Relaxed surfaces of CaFeSbO5 (C2/c)

Miller indices refer to the conventional cell with roughly a = 6.9 Å, b = 9.3 Å, c = 7.5 Å, beta = 114.6°. A slab's termination, or an adsorbate's site, needn't be the most stable one. Unless it was free, the lattice is the bulk crystal's, which may come from another functional.

A (110) slab (12 Ca, 12 Fe, 60 O and 12 Sb atoms), relaxed in r2SCAN+U with the first 32 atoms held:
96
Lattice="7.3481 0 0 2.7233 11.0882 0 0 0 28.9383" pbc="T T F"
O 0.269 0.668 12.636
O 1.631 6.212 12.636
Ca 6.873 3.006 12.77
Fe 3.199 3.123 12.848
Ca 8.234 8.55 12.77
Fe 4.56 8.667 12.848
O 4.576 4.389 12.909
O 5.937 9.933 12.909
O 3.944 1.44 13.154
O 5.305 6.985 13.154
O 1.822 3.662 13.996
O 3.183 9.206 13.996
O 6.873 4.947 14.07
O 8.234 10.491 14.07
Sb 0 0 14.469
Sb 3.674 0 14.469
Sb 1.362 5.544 14.469
Sb 5.036 5.544 14.469
O 1.837 0.597 14.869
O 6.888 1.882 14.943
O 3.199 6.141 14.869
O 8.25 7.427 14.943
O 4.766 4.104 15.785
O 6.128 9.648 15.785
O 4.134 1.155 16.029
O 5.496 6.699 16.029
Fe 5.511 2.421 16.09
Fe 6.873 7.965 16.09
Ca 1.837 2.538 16.169
Ca 3.199 8.082 16.169
O 8.44 4.876 16.302
O 9.802 10.42 16.302
O 2.855 4.182 7.504
O 4.217 9.726 7.504
O 6.302 2.295 7.635
O 7.664 7.84 7.635
Ca 1.062 0.762 7.827
Ca 2.425 6.307 7.827
O 7.242 5.013 8.216
O 8.604 10.558 8.216
Fe 5.128 1.112 8.429
Fe 6.49 6.656 8.429
O 3.353 1.517 8.727
O 4.715 7.061 8.727
O 1.072 2.656 9.178
Sb 2.921 3.43 9.219
Sb 6.656 3.446 9.2
O 2.434 8.2 9.178
Sb 4.283 8.975 9.219
Sb 8.018 8.99 9.2
O 4.829 4.071 9.536
O 6.191 9.615 9.536
O 2.503 5.278 9.997
O 3.864 10.822 9.997
O 6.007 1.684 10.218
O 7.369 7.227 10.218
Fe 6.961 0.196 10.949
Fe 8.323 5.74 10.948
Ca 3.22 0.396 11.023
O 7.052 4.352 10.953
Ca 4.582 5.94 11.023
O 8.413 9.897 10.953
O 2.842 2.737 11.081
O 4.205 8.28 11.081
O 5.866 2.808 17.858
Ca 5.49 5.149 17.916
O 7.229 8.352 17.857
Ca 6.852 10.692 17.916
O 1.658 1.192 17.985
Fe 1.748 5.348 17.99
O 3.019 6.736 17.985
Fe 3.11 10.892 17.99
O 2.703 3.861 18.72
O 4.064 9.405 18.72
O 6.207 0.266 18.941
O 7.569 5.81 18.941
O 3.881 1.473 19.403
O 5.242 7.017 19.403
Sb 2.054 2.098 19.739
Sb 5.788 2.114 19.719
Sb 3.415 7.643 19.739
Sb 7.15 7.658 19.719
O 7.638 2.888 19.76
O 8.999 8.432 19.761
O 5.357 4.027 20.212
O 6.719 9.571 20.211
Fe 3.581 4.432 20.51
Fe 4.943 9.977 20.509
O 1.467 0.531 20.722
O 2.829 6.075 20.722
Ca 7.646 4.782 21.111
Ca 9.009 10.326 21.111
O 2.407 3.248 21.304
O 3.769 8.793 21.303
O 5.855 1.362 21.434
O 7.216 6.906 21.434

A (100) slab (8 Ca, 8 Fe, 40 O and 8 Sb atoms), relaxed in r2SCAN+U:
64
Lattice="7.3481 0 0 0 9.2135 0 0 0 26.654" pbc="T T F"
O 6.668 0.477 7.841
O 2.994 8.737 7.841
O 1.865 2.78 7.995
O 5.539 6.433 7.995
O 4.156 3.928 8.447
O 0.482 5.286 8.447
Ca 4.418 1.302 8.572
Fe 0.387 1.691 8.593
Fe 4.061 7.523 8.593
Ca 0.744 7.912 8.572
Sb 2.243 4.43 8.857
Sb 5.917 4.783 8.857
O 6.467 2.973 9.298
O 2.793 6.24 9.298
O 1.196 0.64 9.953
O 4.87 8.574 9.953
O 1.954 4.073 10.723
O 5.628 5.141 10.723
O 4.132 1.794 11.009
O 0.458 7.42 11.009
Sb 4.599 0.005 11.758
O 6.434 0.75 11.799
Ca 6.646 3.081 11.779
Ca 2.972 6.133 11.779
O 2.76 8.463 11.799
Sb 0.925 9.208 11.758
Fe 2.825 2.814 11.858
Fe 6.499 6.399 11.858
O 1.419 1.786 12.526
O 5.093 7.428 12.526
O 3.606 4.049 13.011
O 7.28 5.164 13.011
O 4.286 0.557 13.638
O 0.612 8.656 13.638
O 6.473 2.821 14.123
O 2.799 6.392 14.123
Fe 5.067 1.793 14.792
Fe 1.393 7.421 14.792
Ca 1.245 1.526 14.87
O 1.458 3.856 14.851
Sb 3.293 4.602 14.891
Sb 6.967 4.612 14.891
O 5.132 5.357 14.851
Ca 4.919 7.687 14.87
O 3.761 2.813 15.641
O 0.087 6.4 15.641
O 5.939 0.534 15.926
O 2.265 8.679 15.926
O 6.696 3.967 16.697
O 3.022 5.247 16.697
O 1.426 1.634 17.351
O 5.1 7.58 17.351
Sb 5.651 0.176 17.792
Sb 1.977 9.037 17.792
Fe 0.158 2.916 18.056
Ca 3.474 3.305 18.078
Ca 7.148 5.908 18.078
Fe 3.832 6.297 18.056
O 3.738 0.68 18.201
O 0.064 8.534 18.201
O 6.029 1.825 18.656
O 2.355 7.388 18.656
O 1.224 4.13 18.808
O 4.898 5.083 18.808

A (11-2) slab (16 Ca, 16 Fe, 80 O and 16 Sb atoms), relaxed in r2SCAN+U with the first 54 atoms held:
128
Lattice="11.4177 0 0 -5.2045 10.8282 0 0 0 28.5331" pbc="T T F"
Ca 1.15 0.308 11.745
Ca 6.859 0.308 11.745
O -2.892 8.982 11.968
O 2.817 8.982 11.968
O 0.123 9.243 11.974
O 5.832 9.243 11.974
Sb 3.956 2.296 12.314
Sb 9.665 2.296 12.314
Sb 1.354 7.71 12.314
Sb 7.063 7.71 12.314
O 2.585 6.178 12.654
O 8.294 6.178 12.654
O -0.109 6.438 12.66
O 5.6 6.438 12.66
Ca 1.053 4.284 12.883
Ca 6.762 4.284 12.883
Fe -1.435 9.633 12.935
Fe 4.274 9.633 12.935
O 3.244 0.594 13.001
O 8.952 0.594 13.001
O -0.034 2.136 13.314
O 5.675 2.136 13.314
O 2.939 3.203 13.74
O 8.647 3.203 13.74
O 1.495 7.952 14.267
O 7.204 7.952 14.267
O -1.241 9.018 14.692
O 4.468 9.018 14.692
O -4.518 10.561 15.006
O 1.19 10.561 15.006
Fe 0.16 1.521 15.072
Fe 5.869 1.521 15.072
Ca -2.328 6.87 15.123
Ca 3.381 6.87 15.123
O -1.166 4.716 15.347
O 4.543 4.716 15.347
O 1.849 4.976 15.352
O 7.558 4.976 15.352
Sb 3.08 3.444 15.692
Sb 8.789 3.444 15.692
Sb 0.478 8.858 15.692
Sb 6.187 8.858 15.692
O 4.311 1.912 16.032
O 10.02 1.912 16.032
O 1.617 2.172 16.038
O 7.326 2.172 16.038
Ca 2.779 0.018 16.261
Ca 8.488 0.018 16.261
Fe 0.291 5.367 16.313
Fe 5.999 5.367 16.313
O -0.235 7.156 16.379
O 5.474 7.156 16.379
O -3.513 8.698 16.693
O 2.196 8.698 16.693
O 6.34 6.828 7.885
O 0.557 6.199 8.056
O 3.058 4.579 8.224
O 2.916 7.923 8.232
O -2.611 8.299 8.283
O -0.622 10.195 8.321
Ca 5.265 4.88 8.4
O 4.495 10.427 8.405
O 5.997 2.703 8.52
Fe 2.647 9.77 8.523
Fe -2.654 10.334 8.49
O 3.282 1.578 8.603
O 9.42 2.449 8.602
O 0.595 2.506 8.576
Sb 7.937 6.71 8.925
Ca -0.403 8.028 8.95
Sb 5.105 1.069 9.021
Sb 10.778 1.076 8.997
Ca -0.567 4.448 9.033
O 7.705 4.75 8.99
Sb 2.208 6.206 9.056
Ca 5.133 8.314 9.215
O -4.379 10.64 9.32
O 6.943 0.393 9.373
Fe 7.77 2.85 9.363
Fe 2.262 3.119 9.357
O -1.765 6.352 9.904
O 4.049 6.34 9.958
O 1.47 4.727 10.222
O 6.88 7.29 10.414
O 1.282 7.438 10.371
O 4.933 1.205 10.928
O 10.576 1.212 10.913
O 2.353 2.386 11.192
O 7.968 2.55 11.234
O -1.057 3.988 11.553
O 4.743 3.961 11.601
Fe 4.141 5.75 11.72
Fe -1.563 5.809 11.714
O 5.107 9.76 17.103
O -0.543 9.867 17.117
O 3.293 3.838 17.608
O 9 3.855 17.579
O 1.092 0.151 18.15
O 6.291 4.698 18.091
O 0.648 4.932 18.105
Fe -3.423 8.216 18.528
O 9.601 1.064 18.627
Fe 2.486 8.357 18.591
Ca -0.55 2.959 18.651
O -2.991 6.413 18.663
Ca 5.079 2.706 18.782
O 2.985 6.57 18.775
O 6.291 0.39 18.931
Sb -0.413 9.962 19.027
Sb 5.555 10.249 18.955
Sb 8.034 4.508 19.158
Sb 2.363 4.626 19.168
O 6.276 8.444 19.3
O 3.695 0.694 19.438
O 0.784 8.482 19.427
Fe 7.978 0.927 19.491
Ca 5.198 6.289 19.522
Ca -0.68 6.459 19.532
O -1.838 8.728 19.459
O 3.61 9.678 19.46
Fe 1.771 1.002 19.698
O 7.369 2.702 19.702
O 1.548 2.869 19.651
O -1.661 4.437 19.991
O 4.045 4.369 20.039
O 0.157 0.324 20.492
O 7.064 5.432 20.646
O 1.345 5.599 20.605

A (10-2) slab (12 Ca, 12 Fe, 60 O and 12 Sb atoms), relaxed in r2SCAN+U with the first 32 atoms held:
96
Lattice="9.2135 0 0 0 12.4842 0 0 0 25.2077" pbc="T T F"
O 8.749 2.951 11.141
O 0.465 9.193 11.141
O 7.386 0.403 11.341
O 1.828 6.645 11.341
Sb 0 1.119 11.696
Ca 1.552 4.24 11.696
O 3.889 4.24 11.696
Fe 7.52 4.24 11.696
Sb 0 7.361 11.696
Fe 1.693 10.482 11.696
O 5.325 10.482 11.696
Ca 7.661 10.482 11.696
O 1.828 1.836 12.051
O 7.386 8.078 12.051
O 8.749 5.53 12.251
O 0.465 11.772 12.251
O 4.142 0.109 12.957
O 5.072 6.351 12.957
O 6.434 3.804 13.157
O 2.779 10.046 13.157
Fe 2.914 1.399 13.512
Ca 6.159 1.399 13.512
O 8.495 1.399 13.512
Sb 4.607 4.52 13.512
O 0.718 7.641 13.512
Ca 3.054 7.641 13.512
Fe 6.3 7.641 13.512
Sb 4.607 10.762 13.512
O 2.779 5.236 13.867
O 6.434 11.479 13.867
O 4.142 2.689 14.067
O 5.072 8.931 14.067
O 8.105 5.848 7.177
O 1.108 12.09 7.177
O 0.431 2.463 7.573
O 8.783 8.705 7.573
Ca 7.4 3.81 7.991
Ca 1.813 10.052 7.991
O 5.233 3.509 8.107
O 3.98 9.751 8.107
Sb 9.144 0.611 8.198
Sb 0.069 6.853 8.198
Fe 1.659 3.595 8.282
Fe 7.554 9.837 8.282
O 7.419 1.459 8.391
O 1.794 7.701 8.391
O 1.017 5.187 8.837
O 8.197 11.429 8.837
O 4.166 5.79 9.457
O 5.048 12.032 9.457
O 2.822 3.082 9.576
O 6.392 9.324 9.576
Fe 6.329 0.825 9.822
Fe 2.885 7.067 9.822
O 0.82 0.791 9.899
Sb 4.665 3.909 9.859
O 8.394 7.033 9.899
Sb 4.549 10.151 9.859
O 6.491 4.73 10.232
O 2.722 10.972 10.232
Ca 3.217 0.831 10.293
Ca 5.997 7.073 10.293
O 5.191 2.12 10.605
O 4.022 8.362 10.605
O 0.584 3.519 14.603
O 8.629 9.761 14.603
Ca 7.823 4.808 14.914
Ca 1.39 11.05 14.914
O 1.885 0.909 14.976
O 7.329 7.152 14.976
Sb 0.057 1.73 15.349
O 5.426 4.849 15.309
Sb 9.156 7.972 15.349
O 3.787 11.091 15.309
Fe 1.722 4.814 15.386
Fe 7.491 11.056 15.386
O 7.428 2.557 15.631
O 1.786 8.799 15.631
O 0.441 6.091 15.75
O 8.773 12.334 15.75
O 5.626 0.45 16.372
O 3.588 6.692 16.372
O 2.813 4.178 16.816
O 6.401 10.42 16.816
Fe 6.267 2.043 16.927
Fe 2.947 8.285 16.927
Sb 4.537 5.027 17.01
Sb 4.676 11.269 17.01
O 0.625 2.129 17.101
O 8.588 8.371 17.101
Ca 2.792 1.828 17.217
Ca 6.421 8.07 17.217
O 5.038 3.175 17.635
O 4.175 9.417 17.635
O 5.715 6.033 18.03
O 3.498 12.275 18.03

A (20-1) slab (16 Ca, 16 Fe, 80 O and 16 Sb atoms), relaxed in r2SCAN+U:
128
Lattice="9.2135 0 0 0 13.4688 0 0 0 28.4828" pbc="T T F"
O 8.25 8.457 7.398
O 5.732 2.42 7.671
O 2.977 3.713 7.758
Fe 6.327 0.692 7.948
Ca 6.069 8.613 8.006
O 1.713 9.679 8.095
O 7.205 10.688 8.183
O 8.053 0.451 8.403
Sb 9.016 9.87 8.372
O 4.231 7.242 8.5
O 5.127 12.9 8.493
Sb 4.575 3.521 8.712
O 0.872 6.125 8.833
Fe 1.82 4.634 9.023
O 0.445 11.657 8.968
O 5.853 4.885 9.114
Ca 2.761 11.522 9.08
Ca 2.101 7.906 9.4
Fe 6.156 11.615 9.398
O 1.754 0.257 9.648
Ca 8.156 5.328 9.716
O 6.655 7.283 9.827
O 4.991 10.166 9.773
Sb 9.047 13.207 9.984
O 0.606 3.655 10.071
O 3.418 4.996 10.111
Sb 4.876 6.442 10.108
O 4.366 2.318 10.169
O 9.029 9.123 10.178
O 7.308 12.426 10.608
Fe 2.895 1.192 10.776
O 8.434 1.351 10.891
O 3.873 7.887 11.071
Fe 7.763 8.144 11.137
O 2.78 10.429 11.176
O 7.473 3.66 11.45
Ca 6.155 1.511 11.472
O 4.153 0.197 11.712
O 8.553 6.529 11.668
Sb 4.561 9.657 11.656
Sb 0.066 2.867 11.787
O 0.445 12.524 11.769
O 5.237 5.736 11.903
O 1.883 2.102 12.055
O 6.411 9.011 12.104
Ca 3.098 4.471 12.449
Fe 1.613 11.227 12.401
O 5.28 11.342 12.391
Fe 6.404 4.533 12.716
O 0.773 4.385 12.797
Ca 7.623 11.513 12.757
O 1.887 6.665 12.952
O 5.225 3.108 13.158
O 6.394 0.105 13.284
O 0.326 10.24 13.314
Sb 0.063 6.114 13.442
Sb 4.539 12.833 13.446
O 8.783 2.042 13.529
O 4.073 9.18 13.513
O 2.686 12.148 13.671
O 7.542 5.302 13.958
Fe 2.937 7.77 13.99
O 8.485 7.83 14.05
Ca 1.522 0.775 14.148
Ca 6.128 8.011 14.333
O 3.879 0.954 14.433
Fe 7.544 1.015 14.489
O 2.934 3.48 14.524
O 7.293 10.106 14.81
Sb 4.67 2.669 15.039
O 4.175 6.742 14.952
Sb 9.145 9.42 15.035
O 8.681 13.075 14.969
O 1.787 8.679 15.196
O 4.933 12.012 15.167
O 0.619 5.676 15.324
O 6.495 2.119 15.529
O 5.379 4.399 15.684
Ca 3.018 10.738 15.72
Fe 1.797 4.25 15.765
Ca 7.705 4.311 16.031
O 0.674 10.911 16.09
Fe 6.22 11.027 16.08
O 6.49 6.684 16.425
O 1.804 13.243 16.378
O 0.631 3.047 16.579
Sb 4.673 5.918 16.693
O 5.053 9.727 16.711
O 3.948 2.256 16.814
O 8.76 8.588 16.77
Sb 9.168 12.597 16.825
O 2.867 5.123 17.032
Ca 1.548 7.272 17.007
Fe 3.157 0.64 17.345
O 7.388 11.823 17.306
O 8.48 0.897 17.414
O 3.826 7.433 17.591
Fe 7.502 7.593 17.704
O 2.702 9.829 17.872
O 8.973 6.466 18.311
O 4.424 13.132 18.305
Sb 0.27 2.341 18.374
O 8.026 3.788 18.371
O 5.213 5.129 18.41
Sb 4.441 9.046 18.496
O 2.05 1.501 18.655
O 0.386 12.087 18.709
Ca 3.55 3.457 18.765
O 6.361 8.526 18.834
Ca 6.709 0.88 19.087
Fe 1.55 10.639 19.082
O 1.248 3.9 19.367
Ca 7.369 10.73 19.4
Fe 6.427 4.152 19.458
O 5.053 10.596 19.511
O 5.479 2.661 19.651
Sb 9.182 5.263 19.768
O 8.84 1.543 19.984
O 0.52 9.353 19.987
O 3.446 8.334 20.078
Sb 4.41 12.382 20.109
O 2.599 11.564 20.298
O 6.321 12.572 20.388
Ca 1.464 0.171 20.476
Fe 1.72 8.092 20.532
O 7.585 5.073 20.724
O 1.126 6.365 20.809
O 3.645 0.326 21.085
